Relaxed point defects in AlSc2Cu3O6 (P-3m1)

Each is one defect in a periodic cell, named by the atoms that it adds and removes. Nearby atoms may have rearranged, and its site needn't be the most stable one. Unless it was free, the lattice is the bulk crystal's, which may come from another functional.

Sc in place of one O atom (Al9Cu27O53Sc19, charge -2, atomic moments summing to 0.7 μB), loosely relaxed in r2SCAN:
108
Lattice="9.2776 0 0 4.6388 8.0347 0 0 0 17.0779" pbc="T T T"
Al 1.551 2.669 0.026
Al 7.73 2.669 0.009
O 9.274 7.129 0.849
O 3.095 1.78 0.924
O 6.172 1.773 0.881
O 9.276 1.771 0.912
O 4.627 4.446 0.861
O 7.728 4.465 0.863
O 10.834 4.455 0.911
O 6.196 7.124 0.868
O 12.362 7.121 0.852
Cu 6.202 1.717 2.74
Cu 4.519 4.28 2.707
Cu 7.728 4.424 2.71
Cu 6.236 7.138 2.718
Cu 9.226 7.084 2.699
Cu 12.327 7.18 2.696
Cu 9.237 1.679 2.788
Cu 3.026 1.823 2.822
Cu 10.88 4.334 2.789
O 4.504 4.236 4.523
O 7.706 4.387 4.519
O 9.211 7.024 4.504
O 6.228 7.086 4.531
O 12.307 7.149 4.501
O 9.218 1.6 4.622
O 6.202 1.659 4.556
O 10.861 4.302 4.629
O 2.963 1.775 4.676
Sc 4.603 6.105 5.27
Sc 4.588 0.798 5.595
Sc 9.238 3.438 5.563
Sc 6.137 3.464 5.553
Sc 10.792 6.18 5.588
Sc 7.714 6.153 5.727
Sc 1.511 0.752 5.764
Sc 7.668 0.771 5.857
Sc 3.008 3.484 6.049
O 6.078 5.251 6.587
O 3.172 5.484 6.593
O 4.703 2.547 6.718
O 7.668 2.688 6.715
O 9.29 5.212 6.668
O 7.778 7.926 6.699
O 10.675 7.892 6.665
O 10.518 2.44 6.927
Cu 4.596 7.435 7.764
Cu 7.047 0.116 8.474
Cu 7.127 2.874 8.528
Cu 4.573 2.951 8.537
Cu 9.499 5.192 8.487
Cu 3.218 5.416 8.5
Cu 6.018 5.415 8.466
Cu 6.875 7.846 8.472
Cu 2.151 3.31 8.604
Sc 9.418 1.621 8.837
O 3.19 0.118 10.248
O 6.215 0.068 10.298
O 7.897 2.723 10.314
O 6.187 5.328 10.342
O 9.293 5.448 10.293
O 10.683 2.612 10.37
O 4.672 2.848 10.395
O 3.261 5.504 10.411
O 9.247 0.342 10.528
Sc 6.201 7.249 11.115
Sc 10.892 4.55 11.215
Sc 3.131 1.849 11.335
Sc 6.225 1.862 11.262
Sc 7.774 4.557 11.38
Sc 9.309 7.239 11.365
Sc 12.398 7.265 11.391
Sc 4.684 4.569 11.599
Sc 9.323 1.873 11.882
O 4.682 0.994 12.45
O 10.852 6.296 12.443
O 7.721 6.355 12.414
O 1.692 0.904 12.537
O 3.05 3.631 12.479
O 6.292 3.601 12.506
O 9.357 3.799 12.537
O 4.731 6.428 12.498
O 7.633 0.983 12.58
Cu 1.671 0.848 14.349
Cu 4.658 0.927 14.283
Cu 3.04 3.579 14.308
Cu 6.252 3.566 14.325
Cu 7.71 6.32 14.257
Cu 10.807 6.252 14.275
Cu 4.735 6.355 14.314
Cu 7.624 0.925 14.377
Cu 9.34 3.729 14.354
O 7.729 6.243 16.134
O 10.819 6.225 16.148
O 1.553 0.891 16.199
O 4.627 0.894 16.157
O 7.731 0.892 16.208
O 3.078 3.55 16.17
O 6.188 3.559 16.176
O 9.289 3.561 16.199
O 4.648 6.244 16.167
Al 6.188 5.349 17.046
Al 4.631 2.664 17.07
Al 3.086 5.338 17.058
Al 9.279 5.347 17.056
Al 4.643 8.024 17.076
Al 7.731 8.027 17.063
Al 10.816 8.025 17.057

Sc in place of one Cu atom (Al9Cu26O54Sc19, charge +1, atomic moments summing to 0.7 μB), loosely relaxed in r2SCAN:
108
Lattice="9.2776 0 0 4.6388 8.0347 0 0 0 17.0779" pbc="T T T"
Al 0.011 0.014 -0.001
Al 6.194 0.014 0.002
Al 4.648 2.69 -0.002
Al 3.102 5.368 -0.001
Al 9.285 5.368 -0.002
O 3.097 1.797 0.896
O 6.196 1.797 0.893
O 9.291 1.797 0.895
O 4.647 4.474 0.888
O 7.744 4.475 0.887
O 10.833 4.473 0.892
O 6.197 7.159 0.891
O 9.286 7.155 0.892
O 12.379 7.155 0.891
Cu 3.068 1.798 2.749
Cu 6.208 1.787 2.739
Cu 9.311 1.765 2.745
Cu 4.632 4.445 2.73
Cu 7.747 4.473 2.731
Cu 10.858 4.476 2.741
Cu 9.296 7.15 2.738
Cu 6.212 7.193 2.737
Cu 12.363 7.162 2.736
O 3.068 1.809 4.594
O 6.215 1.791 4.57
O 9.311 1.75 4.586
O 4.639 4.43 4.56
O 7.738 4.478 4.558
O 10.876 4.489 4.579
O 9.304 7.134 4.57
O 6.232 7.19 4.57
O 12.357 7.16 4.568
Sc 4.672 6.247 5.484
Sc 4.641 0.901 5.578
Sc 7.745 0.906 5.643
Sc 9.297 3.577 5.56
Sc 1.56 0.891 5.727
Sc 3.104 3.582 5.677
Sc 6.205 3.575 5.654
Sc 7.755 6.253 5.653
Sc 10.834 6.26 5.67
O 3.135 0.004 6.729
O 6.177 0.016 6.727
O 4.654 2.671 6.715
O 7.765 2.695 6.696
O 10.815 2.701 6.73
O 9.297 5.334 6.707
O 6.182 5.37 6.672
O 3.168 5.441 6.786
O 4.63 7.983 6.778
Cu 3.213 0.021 8.549
Cu 1.564 2.708 8.541
Cu 4.617 2.685 8.539
Cu 7.689 2.739 8.522
Cu 2.922 4.793 8.549
Cu 6.198 5.314 8.512
Cu 9.28 5.33 8.533
Sc 13.266 7.213 8.53
Cu 6.025 0.119 8.558
O 7.717 2.717 10.349
O 12.388 5.479 10.301
O 13.864 8.002 10.297
O 3.096 0.05 10.368
O 1.579 2.681 10.353
O 4.612 2.678 10.365
O 6.223 5.35 10.353
O 9.265 5.362 10.358
O 10.861 8.034 10.384
Sc 9.272 1.794 11.347
Sc 6.183 1.808 11.422
Sc 4.649 4.484 11.389
Sc 10.825 4.484 11.394
Sc 6.188 7.154 11.39
Sc 9.274 7.159 11.402
Sc 3.091 1.801 11.537
Sc 7.739 4.473 11.505
Sc 12.356 7.163 11.63
O 1.499 0.89 12.485
O 4.66 0.894 12.513
O 7.749 0.96 12.511
O 3.096 3.634 12.493
O 6.157 3.586 12.503
O 9.314 3.555 12.483
O 4.676 6.245 12.507
O 10.783 6.233 12.52
O 7.725 6.29 12.497
Cu 1.515 0.901 14.326
Cu 4.652 0.908 14.342
Cu 7.766 0.941 14.343
Cu 3.096 3.609 14.332
Cu 6.178 3.59 14.336
Cu 9.304 3.557 14.325
Cu 10.802 6.236 14.348
Cu 4.674 6.257 14.34
Cu 7.725 6.274 14.332
O 1.554 0.905 16.177
O 4.646 0.908 16.186
O 7.744 0.908 16.186
O 3.101 3.581 16.181
O 6.194 3.583 16.182
O 9.288 3.579 16.177
O 4.651 6.262 16.184
O 7.738 6.262 16.179
O 10.832 6.259 16.189
Al 3.102 0.013 17.076
Al 1.555 2.689 17.076
Al 7.742 2.691 17.076
Al 6.196 5.369 17.074

Al in place of one O atom (Al10Cu27O53Sc18, charge +1), loosely relaxed in r2SCAN:
108
Lattice="9.2776 0 0 4.6388 8.0347 0 0 0 17.0779" pbc="T T T"
O 9.278 1.766 0.831
O 7.721 4.477 0.846
O 10.838 4.48 0.849
O 3.079 1.784 0.881
O 6.206 1.783 0.879
O 4.643 4.475 0.889
O 6.176 7.147 0.881
O 9.28 7.132 0.88
O 12.384 7.146 0.884
Cu 3.035 1.758 2.714
Cu 6.273 1.762 2.716
Cu 4.637 4.498 2.736
Cu 7.63 4.492 2.666
Cu 10.929 4.536 2.668
Cu 9.281 7.117 2.716
Cu 6.114 7.185 2.728
Cu 12.424 7.161 2.732
Cu 9.193 1.492 2.774
Al 9.281 3.248 4.32
O 3.108 1.776 4.536
O 6.146 1.786 4.537
O 7.823 4.351 4.499
O 10.728 4.364 4.497
O 9.279 7.122 4.545
O 4.637 4.472 4.577
O 6.161 7.085 4.561
O 12.374 7.069 4.564
Sc 1.539 0.908 5.521
Sc 7.749 0.919 5.471
Sc 3.092 3.542 5.589
Sc 6.178 3.544 5.605
Sc 7.742 6.202 5.559
Sc 10.802 6.206 5.592
Sc 4.638 0.863 5.676
Sc 4.633 6.244 5.716
O 9.265 0.086 6.633
O 7.689 7.986 6.648
O 10.864 7.996 6.646
O 4.634 2.674 6.694
O 6.227 5.317 6.681
O 12.32 5.306 6.685
O 9.264 5.37 6.769
O 1.801 2.513 6.873
O 7.486 2.509 6.856
Sc 9.28 3.352 7.06
Cu 9.275 0.041 8.476
Cu 4.638 2.633 8.537
Cu 6.227 5.329 8.509
Cu 12.339 5.324 8.512
Cu 7.743 8.017 8.498
Cu 10.807 8.029 8.495
Cu 9.262 5.661 8.597
Cu 1.977 2.463 8.691
Cu 7.297 2.464 8.677
O 3.107 0.022 10.333
O 6.173 0.022 10.33
O 9.28 0.018 10.303
O 6.205 5.339 10.329
O 12.356 5.338 10.33
O 4.64 2.645 10.365
O 1.577 2.67 10.442
O 7.704 2.667 10.432
O 9.281 5.364 10.392
Sc 9.277 1.778 11.448
Sc 4.641 4.46 11.394
Sc 6.185 7.139 11.378
Sc 9.28 7.146 11.437
Sc 12.373 7.14 11.373
Sc 3.102 1.776 11.519
Sc 6.18 1.777 11.513
Sc 7.729 4.465 11.47
Sc 10.83 4.468 11.477
O 4.638 6.251 12.45
O 1.535 0.853 12.499
O 4.641 0.866 12.541
O 7.742 0.853 12.497
O 3.12 3.588 12.515
O 6.162 3.587 12.512
O 9.277 3.565 12.511
O 7.715 6.268 12.49
O 10.842 6.271 12.491
Cu 1.556 0.845 14.322
Cu 7.725 0.837 14.32
Cu 3.131 3.587 14.339
Cu 6.151 3.585 14.336
Cu 9.283 3.586 14.333
Cu 4.639 6.25 14.291
Cu 7.712 6.281 14.32
Cu 10.851 6.282 14.32
Cu 4.642 0.873 14.361
O 1.566 0.88 16.16
O 4.641 0.895 16.2
O 7.717 0.876 16.157
O 3.105 3.567 16.18
O 6.175 3.565 16.177
O 9.281 3.585 16.17
O 4.641 6.246 16.15
O 7.729 6.265 16.166
O 10.83 6.264 16.166
Al 9.281 0.009 17.039
Al 3.103 5.36 17.042
Al 6.179 5.36 17.043
Al 9.279 5.366 17.04
Al 3.091 0 17.059
Al 6.192 0 17.059
Al 4.641 2.68 17.068
Al 7.746 2.663 17.052
Al 10.813 2.664 17.059

Al in place of one O atom (Al10Cu27O53Sc18, charge +3), loosely relaxed in r2SCAN:
108
Lattice="9.2776 0 0 4.6388 8.0347 0 0 0 17.0779" pbc="T T T"
O 9.278 1.744 0.91
O 3.08 1.77 0.887
O 6.201 1.769 0.89
O 4.641 4.456 0.892
O 7.714 4.464 0.856
O 10.843 4.467 0.857
O 6.181 7.134 0.893
O 9.279 7.119 0.878
O 12.379 7.135 0.892
Cu 3.021 1.762 2.715
Cu 6.256 1.764 2.719
Cu 4.644 4.465 2.728
Cu 7.574 4.545 2.664
Cu 10.968 4.553 2.667
Cu 9.275 7.101 2.704
Cu 6.164 7.176 2.728
Cu 12.394 7.171 2.727
Cu 9.266 1.539 2.815
Al 9.275 3.391 4.155
O 3.047 1.796 4.549
O 7.828 4.373 4.516
O 10.719 4.379 4.519
O 9.278 7.084 4.539
O 6.224 1.8 4.554
O 4.641 4.441 4.571
O 6.198 7.137 4.569
O 12.349 7.132 4.567
Sc 4.635 0.879 5.512
Sc 1.573 0.874 5.637
Sc 7.703 0.876 5.628
Sc 3.075 3.557 5.622
Sc 6.196 3.558 5.639
Sc 4.633 6.237 5.62
Sc 7.749 6.201 5.598
Sc 10.798 6.202 5.616
O 9.274 0.044 6.648
O 4.633 2.643 6.667
O 6.206 5.34 6.676
O 12.344 5.333 6.676
O 7.739 8.024 6.659
O 10.815 8.026 6.657
O 1.538 2.647 6.791
O 7.736 2.645 6.796
O 9.268 5.388 6.835
Sc 9.279 3.574 7.684
Cu 9.284 0.025 8.49
Cu 4.635 2.624 8.506
Cu 3.104 5.345 8.506
Cu 6.19 5.35 8.507
Cu 7.753 8.033 8.504
Cu 10.794 8.029 8.503
Cu 2.063 2.309 8.6
Cu 7.203 2.317 8.606
Cu 9.246 5.981 8.634
O 0.002 0 10.302
O 4.641 2.645 10.323
O 1.554 2.659 10.327
O 7.726 2.659 10.332
O 3.086 5.331 10.315
O 6.199 5.331 10.318
O 9.277 5.347 10.348
O 7.752 8.026 10.32
O 10.806 8.026 10.32
Sc 9.279 1.765 11.446
Sc 10.831 4.448 11.445
Sc 4.64 4.451 11.412
Sc 6.181 7.124 11.399
Sc 12.376 7.123 11.397
Sc 3.095 1.77 11.474
Sc 6.185 1.768 11.476
Sc 7.728 4.447 11.454
Sc 9.281 7.127 11.49
O 1.544 0.86 12.481
O 4.638 0.878 12.511
O 7.736 0.859 12.482
O 3.102 3.561 12.488
O 6.174 3.561 12.49
O 9.281 3.551 12.488
O 4.639 6.236 12.459
O 7.712 6.239 12.485
O 10.844 6.236 12.484
Cu 1.545 0.86 14.318
Cu 4.639 0.879 14.342
Cu 7.736 0.859 14.319
Cu 9.283 3.541 14.329
Cu 3.112 3.555 14.325
Cu 6.166 3.553 14.326
Cu 4.64 6.241 14.302
Cu 7.707 6.256 14.318
Cu 10.853 6.253 14.318
O 1.548 0.874 16.167
O 4.639 0.882 16.188
O 7.731 0.875 16.168
O 6.177 3.549 16.172
O 9.281 3.549 16.183
O 3.102 3.55 16.173
O 4.64 6.237 16.16
O 7.725 6.247 16.163
O 10.832 6.247 16.165
Al 3.103 5.344 17.029
Al 6.178 5.344 17.028
Al 9.278 5.353 17.03
Al 4.64 8.028 17.048
Al 7.729 8.022 17.048
Al 10.829 8.023 17.048
Al 1.542 2.649 17.055
Al 7.738 2.65 17.055
Al 4.64 2.664 17.052

Al in place of one O atom (Al10Cu27O53Sc18, charge -1), loosely relaxed in r2SCAN:
108
Lattice="9.2776 0 0 4.6388 8.0347 0 0 0 17.0779" pbc="T T T"
Al 6.174 5.344 0.035
Al 9.269 5.339 0.008
Al 4.643 8.017 0.002
Al 7.718 8.02 0.031
O 6.171 1.788 0.822
O 12.36 7.106 0.831
O 3.077 1.794 0.901
O 9.289 1.794 0.855
O 4.621 4.445 0.926
O 7.731 4.432 0.917
O 10.825 4.44 0.893
O 6.165 7.135 0.946
O 9.285 7.123 0.891
Cu 6.013 1.972 2.62
Cu 12.361 6.726 2.616
Cu 9.505 1.919 2.683
Cu 9.293 7.031 2.72
Cu 2.999 1.797 2.758
Cu 7.719 4.348 2.77
Cu 4.635 4.398 2.808
Cu 10.822 4.385 2.758
Cu 6.131 7.121 2.809
O 6.043 1.921 4.403
O 12.399 6.724 4.412
O 9.41 1.76 4.499
O 9.289 7.001 4.524
Sc 7.719 0.682 4.572
O 2.974 1.696 4.583
O 7.707 4.307 4.603
O 10.784 4.382 4.598
O 4.669 4.391 4.66
O 6.102 7.108 4.651
Sc 4.606 0.824 5.48
Sc 7.712 6.16 5.559
Sc 3.075 3.489 5.654
Sc 9.264 3.464 5.687
Sc 6.185 3.444 5.786
Sc 4.608 6.166 5.788
Sc 10.829 6.158 5.753
Sc 1.434 0.777 5.894
O 6.409 0.125 6.154
O 4.611 2.509 6.722
O 1.524 2.636 6.749
O 6.24 5.265 6.732
O 9.228 5.27 6.71
O 7.831 7.923 6.666
O 7.749 2.379 6.791
O 3.079 5.229 6.778
Al 7.798 0.5 7.25
Cu 6.209 5.566 8.542
Cu 9.286 5.589 8.533
Cu 12.372 6.287 8.458
Cu 5.104 7.942 8.523
Cu 7.756 7.997 8.522
Cu 1.469 2.315 8.559
Cu 4.731 2.41 8.554
Cu 7.67 2.641 8.634
Cu 10.557 7.879 8.732
O 12.395 5.454 10.291
O 3.131 0.02 10.389
O 4.697 2.7 10.368
O 7.719 2.731 10.45
O 10.81 2.702 10.356
O 6.22 5.447 10.371
O 9.267 5.476 10.377
O 0.05 0.076 10.475
O 6.133 0.114 10.622
Sc 4.635 4.534 11.346
Sc 10.853 4.535 11.316
Sc 3.104 1.841 11.381
Sc 7.748 4.532 11.448
Sc 12.383 7.208 11.416
Sc 9.295 1.842 11.503
Sc 6.193 7.206 11.501
Sc 6.187 1.856 11.606
Sc 9.289 7.202 11.597
O 3.1 3.64 12.448
O 1.599 0.971 12.549
O 6.168 3.707 12.537
O 9.319 3.672 12.507
O 10.865 6.237 12.53
O 4.636 6.272 12.519
O 4.569 0.996 12.596
O 7.772 0.952 12.586
O 7.717 6.282 12.589
Cu 3.092 3.612 14.287
Cu 9.316 3.653 14.329
Cu 4.665 6.22 14.339
Cu 10.838 6.182 14.341
Cu 1.598 0.913 14.362
Cu 4.547 0.938 14.392
Cu 7.772 0.905 14.38
Cu 6.158 3.699 14.353
Cu 7.691 6.243 14.399
O 1.554 0.861 16.205
O 4.606 0.871 16.218
O 7.737 0.878 16.207
O 3.092 3.564 16.161
O 6.175 3.597 16.195
O 9.27 3.581 16.18
O 4.66 6.224 16.194
O 7.708 6.236 16.243
O 10.803 6.218 16.184
Al 3.091 5.331 17.048
Al 1.545 2.669 17.062
Al 4.623 2.679 17.068
Al 7.73 2.678 17.063
Al 10.813 8.015 17.063

Al in place of one O atom (Al10Cu27O53Sc18, charge -3), loosely relaxed in r2SCAN:
108
Lattice="9.2776 0 0 4.6388 8.0347 0 0 0 17.0779" pbc="T T T"
Al 3.068 5.284 0.007
Al 6.21 5.282 0.005
Al 10.832 7.957 0
Al 1.589 2.608 0.055
Al 4.637 2.561 0.055
Al 7.686 2.609 0.059
O 3.18 1.682 0.847
O 6.095 1.684 0.846
O 6.248 6.971 0.812
O 12.318 6.974 0.812
O 4.637 4.393 0.891
O 7.702 4.521 0.872
O 10.854 4.51 0.865
O 9.283 7.057 0.866
Cu 9.277 1.479 1.528
Cu 2.18 1.921 2.632
Cu 7.088 1.929 2.635
Cu 4.63 4.499 2.725
Cu 9.286 7.009 2.699
Cu 5.865 7.691 2.684
Cu 12.711 7.734 2.706
Cu 7.817 4.465 2.78
Cu 10.748 4.47 2.778
Al 9.277 2.585 3.331
O 3.111 1.888 4.499
O 6.155 1.893 4.5
O 4.638 4.55 4.547
O 9.279 7.198 4.51
O 6.179 7.147 4.567
O 12.368 7.133 4.57
O 7.85 4.475 4.702
O 10.698 4.484 4.7
O 9.277 2.091 4.98
Sc 1.579 0.943 5.51
Sc 7.691 0.942 5.492
Sc 4.632 0.989 5.512
Sc 3.08 3.627 5.559
Sc 6.186 3.628 5.571
Sc 7.722 6.316 5.562
Sc 10.824 6.319 5.583
Sc 4.635 6.319 5.662
Sc 9.27 3.683 6.199
O 3.096 0.084 6.655
O 6.174 0.094 6.656
O 9.272 0.08 6.678
O 4.632 2.743 6.678
O 6.2 5.408 6.719
O 12.353 5.402 6.72
O 1.683 2.706 6.824
O 7.585 2.699 6.824
O 9.27 5.613 6.831
Cu 3.119 0.085 8.476
Cu 6.153 0.097 8.478
Cu 9.279 0.066 8.491
Cu 4.635 2.694 8.503
Cu 3.092 5.327 8.531
Cu 6.188 5.341 8.531
Cu 1.705 2.665 8.615
Cu 7.574 2.654 8.615
Cu 9.276 5.538 8.623
O 3.103 0.02 10.314
O 6.18 0.02 10.314
O 9.279 0.035 10.324
O 4.641 2.675 10.349
O 7.74 2.688 10.424
O 10.82 2.688 10.424
O 3.08 5.325 10.361
O 6.203 5.323 10.362
O 9.28 5.328 10.421
Sc 3.097 1.783 11.437
Sc 6.182 1.781 11.437
Sc 4.639 4.457 11.426
Sc 6.187 7.145 11.353
Sc 9.28 7.149 11.392
Sc 12.371 7.144 11.356
Sc 9.28 1.78 11.486
Sc 7.731 4.46 11.506
Sc 10.828 4.46 11.503
O 4.64 6.264 12.441
O 1.561 0.858 12.478
O 4.639 0.88 12.474
O 7.719 0.858 12.479
O 3.115 3.56 12.517
O 6.164 3.56 12.516
O 9.28 3.562 12.542
O 7.72 6.288 12.455
O 10.836 6.286 12.458
Cu 1.601 0.795 14.315
Cu 4.63 0.798 14.304
Cu 7.683 0.808 14.315
Cu 3.105 3.527 14.35
Cu 4.645 6.197 14.278
Cu 7.782 6.268 14.284
Cu 10.781 6.26 14.287
Cu 6.183 3.527 14.35
Cu 9.267 3.579 14.376
O 1.558 0.786 16.14
O 4.637 0.777 16.122
O 7.717 0.788 16.137
O 4.644 6.117 16.113
O 7.78 6.185 16.098
O 10.783 6.181 16.101
O 3.092 3.51 16.182
O 6.188 3.514 16.183
O 9.276 3.513 16.203
Al 4.639 7.81 17.038
Al 9.278 5.305 17.056
Al 7.729 7.956 17.073

Al in place of one O atom (Al10Cu27O53Sc18, charge +2, atomic moments summing to 0.6 μB), relaxed in r2SCAN:
108
Lattice="9.2776 0 0 4.6388 8.0347 0 0 0 17.0779" pbc="T T T"
O 3.079 1.787 0.883
O 6.205 1.785 0.883
O 9.277 1.763 0.869
O 4.641 4.476 0.891
O 7.716 4.479 0.851
O 10.84 4.482 0.855
O 6.176 7.149 0.885
O 9.28 7.132 0.88
O 12.383 7.149 0.888
Cu 3.043 1.758 2.711
Cu 6.251 1.756 2.712
Cu 4.639 4.495 2.73
Cu 7.604 4.516 2.664
Cu 10.945 4.538 2.669
Cu 9.28 7.112 2.709
Cu 6.125 7.175 2.724
Cu 12.42 7.162 2.726
Cu 9.227 1.497 2.779
Al 9.277 3.301 4.223
O 3.098 1.766 4.535
O 6.165 1.772 4.536
O 7.827 4.343 4.507
O 10.722 4.35 4.51
O 9.279 7.105 4.538
O 4.639 4.47 4.57
O 6.163 7.09 4.558
O 12.378 7.08 4.56
Sc 7.71 0.873 5.529
Sc 1.571 0.867 5.556
Sc 4.637 0.856 5.646
Sc 3.1 3.538 5.589
Sc 6.172 3.539 5.602
Sc 7.74 6.197 5.559
Sc 10.805 6.198 5.586
Sc 4.635 6.232 5.721
O 9.27 0.084 6.635
O 4.634 2.658 6.683
O 6.231 5.308 6.679
O 12.32 5.3 6.681
O 7.702 7.982 6.653
O 10.853 7.989 6.651
O 1.748 2.525 6.833
O 7.532 2.521 6.827
O 9.266 5.412 6.782
Sc 9.277 3.431 7.125
Cu 9.278 0.046 8.483
Cu 4.638 2.622 8.53
Cu 6.22 5.333 8.512
Cu 12.347 5.327 8.512
Cu 7.749 8.018 8.506
Cu 10.801 8.025 8.504
Cu 9.26 5.716 8.614
Cu 1.969 2.435 8.664
Cu 7.305 2.436 8.66
O 3.111 0.017 10.333
O 6.169 0.017 10.331
O 9.28 0.016 10.305
O 6.205 5.34 10.328
O 12.356 5.34 10.327
O 4.641 2.645 10.354
O 1.575 2.668 10.414
O 7.706 2.667 10.411
O 9.28 5.367 10.391
Sc 4.64 4.46 11.398
Sc 6.186 7.139 11.388
Sc 12.371 7.139 11.386
Sc 3.101 1.777 11.514
Sc 6.18 1.776 11.513
Sc 9.278 1.779 11.453
Sc 7.73 4.463 11.475
Sc 10.829 4.465 11.476
Sc 9.281 7.145 11.463
O 1.537 0.858 12.499
O 4.64 0.874 12.541
O 7.742 0.857 12.499
O 3.116 3.584 12.51
O 6.163 3.584 12.509
O 9.279 3.563 12.512
O 4.638 6.249 12.453
O 7.713 6.264 12.495
O 10.844 6.264 12.496
Cu 7.731 0.848 14.324
Cu 1.551 0.852 14.325
Cu 3.127 3.585 14.336
Cu 6.153 3.585 14.335
Cu 9.284 3.573 14.337
Cu 4.639 6.254 14.293
Cu 7.707 6.278 14.323
Cu 10.855 6.277 14.324
Cu 4.641 0.88 14.361
O 1.557 0.885 16.167
O 4.64 0.896 16.2
O 7.723 0.882 16.165
O 3.103 3.568 16.18
O 6.176 3.567 16.178
O 9.28 3.575 16.182
O 4.639 6.25 16.154
O 7.726 6.264 16.169
O 10.832 6.264 16.17
Al 9.28 0.009 17.036
Al 3.102 5.361 17.034
Al 6.177 5.361 17.033
Al 9.278 5.368 17.036
Al 3.09 0.002 17.053
Al 6.19 0.002 17.053
Al 1.54 2.666 17.055
Al 4.64 2.682 17.058
Al 7.74 2.665 17.051

Al in place of one O atom (Al10Cu27O53Sc18, charge -2, atomic moments summing to 0.7 μB), loosely relaxed in r2SCAN:
108
Lattice="9.2776 0 0 4.6388 8.0347 0 0 0 17.0779" pbc="T T T"
Al 1.611 2.571 0.065
Al 4.637 2.557 0.052
Al 7.664 2.572 0.067
O 3.186 1.664 0.849
O 6.088 1.668 0.848
O 6.239 6.981 0.814
O 12.319 6.983 0.817
O 4.635 4.402 0.882
O 7.694 4.504 0.878
O 10.856 4.489 0.867
O 9.28 7.042 0.857
Cu 9.273 1.403 1.614
Cu 2.149 1.879 2.633
Cu 7.124 1.889 2.637
Cu 4.628 4.569 2.71
Cu 9.287 7.01 2.687
Cu 5.975 7.424 2.666
Cu 12.587 7.454 2.675
Cu 7.748 4.501 2.77
Cu 10.81 4.506 2.762
Al 9.281 2.692 3.339
O 3.073 1.888 4.504
O 6.198 1.893 4.503
O 4.638 4.585 4.534
O 9.283 7.217 4.492
O 6.158 7.238 4.558
O 12.389 7.228 4.565
O 7.851 4.488 4.675
O 10.699 4.498 4.674
O 9.277 2.08 4.96
Sc 4.634 1.01 5.48
Sc 3.086 3.646 5.547
Sc 7.722 6.342 5.532
Sc 1.578 0.985 5.62
Sc 7.694 0.984 5.605
Sc 6.181 3.648 5.558
Sc 10.826 6.344 5.561
Sc 4.636 6.349 5.659
Sc 9.273 3.71 6.175
O 3.12 0.089 6.658
O 6.152 0.1 6.662
O 9.274 0.089 6.719
O 4.633 2.759 6.657
O 6.206 5.44 6.687
O 12.352 5.433 6.69
O 7.588 2.75 6.83
O 1.683 2.755 6.83
O 9.269 5.633 6.801
Cu 9.281 0.039 8.528
Cu 3.15 0.064 8.483
Cu 6.124 0.071 8.487
Cu 4.635 2.698 8.491
Cu 6.195 5.378 8.508
Cu 12.366 5.366 8.51
Cu 1.697 2.703 8.625
Cu 7.583 2.697 8.624
Cu 9.275 5.558 8.607
O 3.103 0.014 10.318
O 6.182 0.013 10.319
O 9.278 0.037 10.349
O 4.642 2.671 10.334
O 6.209 5.331 10.342
O 12.353 5.333 10.343
O 7.751 2.684 10.429
O 10.81 2.685 10.43
O 9.282 5.33 10.409
Sc 3.099 1.783 11.432
Sc 6.183 1.781 11.432
Sc 4.64 4.461 11.398
Sc 6.186 7.141 11.365
Sc 9.282 7.147 11.401
Sc 12.373 7.14 11.371
Sc 9.28 1.778 11.516
Sc 7.73 4.462 11.499
Sc 10.831 4.463 11.5
O 4.642 6.251 12.444
O 1.572 0.858 12.487
O 4.64 0.884 12.473
O 7.71 0.859 12.489
O 3.122 3.563 12.509
O 6.159 3.564 12.508
O 7.723 6.282 12.464
O 10.834 6.28 12.469
O 9.28 3.572 12.564
Cu 1.612 0.818 14.318
Cu 4.634 0.803 14.299
Cu 7.67 0.827 14.318
Cu 3.108 3.52 14.345
Cu 6.178 3.523 14.345
Cu 4.643 6.177 14.277
Cu 10.795 6.241 14.294
Cu 7.763 6.254 14.29
Cu 9.272 3.516 14.406
O 1.553 0.79 16.147
O 4.637 0.762 16.118
O 7.718 0.788 16.144
O 4.639 6.131 16.115
O 7.765 6.169 16.107
O 10.793 6.164 16.111
O 3.093 3.494 16.184
O 6.186 3.499 16.185
O 9.272 3.446 16.252
Al 4.641 7.845 16.986
Al 3.067 5.272 17.066
Al 6.208 5.272 17.066
Al 9.275 5.279 17.066
Al 7.744 7.951 17.063
Al 10.812 7.953 17.065
